Relaxed structures: I4/mmm Mn2Au(110) on Fm-3m Pt(111)

1 cell of Mn2Au(110) on 3 of Pt(111), with [1-11] along [1-21]; the film is strained by +3.1% and −1.2% in the plane and −1.0% along its normal. The learned potential PET-MAD placed the film on the substrate, for up to three pairs of terminations. DFT then relaxed up to 6 Å on each side of the interface, with the rest of the substrate held and the rest of the film rigid, and the same atoms of each slab alone.

The interface (5 Au, 10 Mn and 18 Pt atoms), relaxed in r2SCAN+rVV10:
33
Lattice="0 4.8199 0 -4.1741 -2.4099 0 0 0 35.84" pbc="T T F"
Pt -2.781 -1.602 6.519
Pt -4.172 0.808 6.519
Pt -1.389 0.808 6.519
Pt -4.173 -0.803 8.81
Pt -1.391 -0.803 8.81
Pt -2.782 1.607 8.81
Pt -2.783 0 11.062
Pt 0 0 11.062
Pt -1.391 2.41 11.062
Pt -4.173 0.802 13.305
Pt -1.389 0.802 13.3
Pt -2.782 3.212 13.318
Pt -1.388 -0.8 15.575
Pt -2.782 1.6 15.575
Pt -0.005 1.606 15.58
Pt -2.776 0.012 17.892
Pt -1.375 2.396 17.892
Pt -0.01 4.805 17.892
Mn -1.429 0.818 20.014
Mn -0.034 3.234 20.011
Au -2.815 -1.59 20.19
Mn -2.061 -0.4 22.441
Mn -3.468 1.982 22.441
Au -0.674 1.994 22.378
Mn -4.161 0.813 24.759
Mn -1.395 0.784 24.759
Au -2.778 3.209 24.759
Mn -2.074 -0.391 27.073
Mn -3.482 1.989 27.073
Au -0.691 2.004 27.073
Mn -4.161 0.813 29.388
Mn -1.395 0.784 29.388
Au -2.778 3.209 29.388

The strained slab of I4/mmm Mn2Au(110) alone (5 Au and 10 Mn atoms), relaxed in r2SCAN+rVV10:
15
Lattice="0 4.8199 0 -4.1741 -2.4099 0 0 0 22.4" pbc="T T F"
Mn -1.399 0.802 6.543
Mn -0.003 3.219 6.543
Au -2.788 -1.604 6.563
Mn -2.087 -0.391 8.866
Mn -3.489 2.002 8.866
Au -0.701 2.011 8.876
Au -2.788 -1.604 11.2
Mn -4.171 0.82 11.2
Mn -1.405 0.791 11.2
Mn -2.084 -0.385 13.514
Mn -3.492 1.996 13.514
Au -0.701 2.01 13.514
Au -2.788 -1.604 15.828
Mn -4.171 0.82 15.828
Mn -1.405 0.791 15.828
